Relaxed crystal structures

Nb7Si8PO32 (Fmm2), relaxed in r2SCAN:
{"group": "Fmm2", "cell": {"a": 13.159, "b": 13.265, "c": 11.756}, "sites": [["Nb", "4a", 0, 0, 0], ["Nb", "8b", 0.25, 0.25, 0.2454], ["Nb", "8c", 0, 0.2462, 0.1183], ["Nb", "8d", 0.2439, 0, 0.3702], ["Si", "4a", 0, 0, 0.2472], ["Si", "4a", 0, 0, 0.7536], ["Si", "8b", 0.25, 0.25, 0.4953], ["Si", "8c", 0, 0.2459, 0.8712], ["Si", "8d", 0.2481, 0, 0.622], ["P", "4a", 0, 0, 0.5357], ["O", "8c", 0, 0.0856, 0.6514], ["O", "8c", 0, 0.0896, 0.1495], ["O", "8c", 0, 0.1522, 0.9609], ["O", "8c", 0, 0.1712, 0.4712], ["O", "8d", 0.0917, 0, 0.8422], ["O", "8d", 0.101, 0, 0.3197], ["O", "8d", 0.1574, 0, 0.528], ["O", "8d", 0.1602, 0, 0.0298], ["O", "16e", 0.0898, 0.2476, 0.7766], ["O", "16e", 0.1601, 0.246, 0.0894], ["O", "16e", 0.2426, 0.0909, 0.7138], ["O", "16e", 0.247, 0.1598, 0.4022]]}

Nb7Si8O28(AsO4) (Fmm2), relaxed in r2SCAN:
{"group": "Fmm2", "cell": {"a": 13.179, "b": 13.231, "c": 11.767}, "sites": [["Nb", "4a", 0, 0, 0], ["Nb", "8b", 0.25, 0.25, 0.2473], ["Nb", "8c", 0, 0.2477, 0.1223], ["Nb", "8d", 0.2465, 0, 0.3711], ["Si", "4a", 0, 0, 0.2474], ["Si", "4a", 0, 0, 0.7534], ["Si", "8b", 0.25, 0.25, 0.4973], ["Si", "8c", 0, 0.248, 0.8734], ["Si", "8d", 0.2495, 0, 0.6229], ["As", "4a", 0, 0, 0.5205], ["O", "8c", 0, 0.0897, 0.1504], ["O", "8c", 0, 0.0903, 0.6596], ["O", "8c", 0, 0.1546, 0.9635], ["O", "8c", 0, 0.1677, 0.4728], ["O", "8d", 0.0909, 0, 0.8452], ["O", "8d", 0.0994, 0, 0.3236], ["O", "8d", 0.1584, 0, 0.0314], ["O", "8d", 0.1613, 0, 0.5264], ["O", "16e", 0.09, 0.2492, 0.2794], ["O", "16e", 0.16, 0.2472, 0.0912], ["O", "16e", 0.2434, 0.0906, 0.715], ["O", "16e", 0.2486, 0.1598, 0.4039]]}

RuNb7Si8O32 (I-42m), relaxed in r2SCAN:
{"group": "I-42m", "cell": {"a": 9.338, "c": 11.756}, "sites": [["Ru", "2a", 0, 0, 0], ["Nb", "2b", 0, 0, 0.5], ["Nb", "4d", 0, 0.5, 0.25], ["Nb", "8i", 0.2493, 0.2493, 0.1253], ["Si", "4c", 0, 0.5, 0], ["Si", "4e", 0, 0, 0.2517], ["Si", "8i", 0.2474, 0.2474, 0.3755], ["O", "8i", 0.0905, 0.0905, 0.6529], ["O", "8i", 0.0972, 0.0972, 0.1702], ["O", "8i", 0.1534, 0.1534, 0.465], ["O", "8i", 0.1688, 0.1688, 0.9753], ["O", "16j", 0.0887, 0.4087, 0.594], ["O", "16j", 0.1553, 0.3369, 0.7828]]}

RuNb7Si8O32 (I-42m), relaxed in PBEsol:
{"group": "I-42m", "cell": {"a": 9.306, "c": 11.74}, "sites": [["Ru", "2a", 0, 0, 0], ["Nb", "2b", 0, 0, 0.5], ["Nb", "4d", 0, 0.5, 0.25], ["Nb", "8i", 0.2497, 0.2497, 0.1252], ["Si", "4c", 0, 0.5, 0], ["Si", "4e", 0, 0, 0.2512], ["Si", "8i", 0.2487, 0.2487, 0.3757], ["O", "8i", 0.091, 0.091, 0.6523], ["O", "8i", 0.0986, 0.0986, 0.1701], ["O", "8i", 0.1543, 0.1543, 0.4662], ["O", "8i", 0.1672, 0.1672, 0.9768], ["O", "16j", 0.089, 0.4082, 0.5951], ["O", "16j", 0.1534, 0.3362, 0.782]]}

Nb7SbSi8O32 (I-42m), relaxed in r2SCAN:
{"group": "I-42m", "cell": {"a": 9.386, "c": 11.793}, "sites": [["Nb", "2a", 0, 0, 0], ["Nb", "4d", 0, 0.5, 0.25], ["Nb", "8i", 0.2497, 0.2497, 0.127], ["Sb", "2b", 0, 0, 0.5], ["Si", "4c", 0, 0.5, 0], ["Si", "4e", 0, 0, 0.246], ["Si", "8i", 0.2455, 0.2455, 0.8749], ["O", "8i", 0.0899, 0.0899, 0.1516], ["O", "8i", 0.0958, 0.0958, 0.6711], ["O", "8i", 0.1521, 0.1521, 0.9644], ["O", "8i", 0.1706, 0.1706, 0.4747], ["O", "16j", 0.0887, 0.4093, 0.0939], ["O", "16j", 0.1561, 0.3368, 0.283]]}

TaNb7Si8O32 (I-42m), relaxed in r2SCAN:
{"group": "I-42m", "cell": {"a": 9.346, "c": 11.723}, "sites": [["Ta", "2a", 0, 0, 0], ["Nb", "2b", 0, 0, 0.5], ["Nb", "4d", 0, 0.5, 0.25], ["Nb", "8i", 0.2499, 0.2499, 0.125], ["Si", "4c", 0, 0.5, 0], ["Si", "4e", 0, 0, 0.25], ["Si", "8i", 0.2496, 0.2496, 0.8751], ["O", "8i", 0.0897, 0.0897, 0.1559], ["O", "8i", 0.0899, 0.0899, 0.6562], ["O", "8i", 0.1592, 0.1592, 0.9684], ["O", "8i", 0.1605, 0.1605, 0.4688], ["O", "16j", 0.0899, 0.41, 0.0936], ["O", "16j", 0.16, 0.3398, 0.7814]]}

HfNb7Si8O32 (I-42m), relaxed in r2SCAN:
{"group": "I-42m", "cell": {"a": 9.345, "c": 11.749}, "sites": [["Hf", "2a", 0, 0, 0], ["Nb", "2b", 0, 0, 0.5], ["Nb", "4d", 0, 0.5, 0.25], ["Nb", "8i", 0.2498, 0.2498, 0.3741], ["Si", "4c", 0, 0.5, 0], ["Si", "4e", 0, 0, 0.251], ["Si", "8i", 0.2495, 0.2495, 0.1248], ["O", "8i", 0.0899, 0.0899, 0.3449], ["O", "8i", 0.0913, 0.0913, 0.8402], ["O", "8i", 0.159, 0.159, 0.0314], ["O", "8i", 0.1607, 0.1607, 0.5313], ["O", "16j", 0.0899, 0.4099, 0.9064], ["O", "16j", 0.1585, 0.3386, 0.2182]]}

CrNb7Si8O32 (I-42m), relaxed in r2SCAN:
{"group": "I-42m", "cell": {"a": 9.243, "c": 11.791}, "sites": [["Cr", "2a", 0, 0, 0], ["Nb", "2b", 0, 0, 0.5], ["Nb", "4d", 0, 0.5, 0.25], ["Nb", "8i", 0.248, 0.248, 0.127], ["Si", "4c", 0, 0.5, 0], ["Si", "4e", 0, 0, 0.2538], ["Si", "8i", 0.2444, 0.2444, 0.8778], ["O", "8i", 0.091, 0.091, 0.6504], ["O", "8i", 0.0993, 0.0993, 0.1756], ["O", "8i", 0.1577, 0.1577, 0.976], ["O", "8i", 0.1606, 0.1606, 0.4667], ["O", "16j", 0.0899, 0.4086, 0.5939], ["O", "16j", 0.15, 0.3324, 0.784]]}

TiNb7Si8O32 (I-42m), relaxed in r2SCAN:
{"group": "I-42m", "cell": {"a": 9.294, "c": 11.729}, "sites": [["Ti", "2a", 0, 0, 0], ["Nb", "2b", 0, 0, 0.5], ["Nb", "4d", 0, 0.5, 0.25], ["Nb", "8i", 0.2482, 0.2482, 0.1244], ["Si", "4c", 0, 0.5, 0], ["Si", "4e", 0, 0, 0.2497], ["Si", "8i", 0.2485, 0.2485, 0.8755], ["O", "8i", 0.0905, 0.0905, 0.6552], ["O", "8i", 0.092, 0.092, 0.1594], ["O", "8i", 0.1593, 0.1593, 0.97], ["O", "8i", 0.1599, 0.1599, 0.4681], ["O", "16j", 0.0903, 0.4097, 0.0937], ["O", "16j", 0.1582, 0.3392, 0.7817]]}

TiNb7Si8O32 (I-42m), relaxed in HSE06:
{"group": "I-42m", "cell": {"a": 9.291, "c": 11.691}, "sites": [["Ti", "2a", 0, 0, 0], ["Nb", "2b", 0, 0, 0.5], ["Nb", "4d", 0, 0.5, 0.25], ["Nb", "8i", 0.2478, 0.2478, 0.1258], ["Si", "4c", 0, 0.5, 0], ["Si", "4e", 0, 0, 0.25], ["Si", "8i", 0.249, 0.249, 0.3757], ["O", "8i", 0.0892, 0.0892, 0.6526], ["O", "8i", 0.0915, 0.0915, 0.1599], ["O", "8i", 0.1547, 0.1547, 0.467], ["O", "8i", 0.1632, 0.1632, 0.9715], ["O", "16j", 0.0898, 0.4095, 0.5939], ["O", "16j", 0.1592, 0.3395, 0.7819]]}

Nb7VSi8O32 (Cm), relaxed in r2SCAN:
{"group": "Cm", "cell": {"a": 11.748, "b": 13.1, "c": 8.777, "beta": 131.56}, "sites": [["Nb", "2a", 0, 0, 0], ["Nb", "2a", 0.1225, 0, 0.5021], ["Nb", "2a", 0.5037, 0, 0.0086], ["Nb", "4b", 0.0002, 0.2511, 0.504], ["Nb", "4b", 0.1275, 0.2503, 0.0057], ["V", "2a", 0.6037, 0, 0.4861], ["Si", "2a", 0.253, 0, 0.0084], ["Si", "2a", 0.3703, 0, 0.5001], ["Si", "2a", 0.7478, 0, 0.9926], ["Si", "2a", 0.8779, 0, 0.5091], ["Si", "4b", 0.25, 0.2549, 0.5062], ["Si", "4b", 0.3755, 0.2513, 0.0032], ["O", "2a", 0.1849, 0, 0.3182], ["O", "2a", 0.2506, 0, 0.8223], ["O", "2a", 0.367, 0, 0.6819], ["O", "2a", 0.4364, 0, 0.1817], ["O", "2a", 0.6959, 0, 0.3348], ["O", "2a", 0.7555, 0, 0.8147], ["O", "2a", 0.9114, 0, 0.7181], ["O", "2a", 0.9314, 0, 0.1774], ["O", "4b", 0.1554, 0.3446, 0.5064], ["O", "4b", 0.155, 0.4101, 0.9976], ["O", "4b", 0.158, 0.162, 0.5054], ["O", "4b", 0.1673, 0.0911, 0.0226], ["O", "4b", 0.1924, 0.2501, 0.8237], ["O", "4b", 0.2532, 0.2533, 0.3244], ["O", "4b", 0.3726, 0.2514, 0.1843], ["O", "4b", 0.4341, 0.2536, 0.6869], ["O", "4b", 0.4597, 0.0918, 0.4984], ["O", "4b", 0.4676, 0.4098, 0.4974], ["O", "4b", 0.4691, 0.3431, 0.0035], ["O", "4b", 0.4708, 0.1614, 0.0051]]}
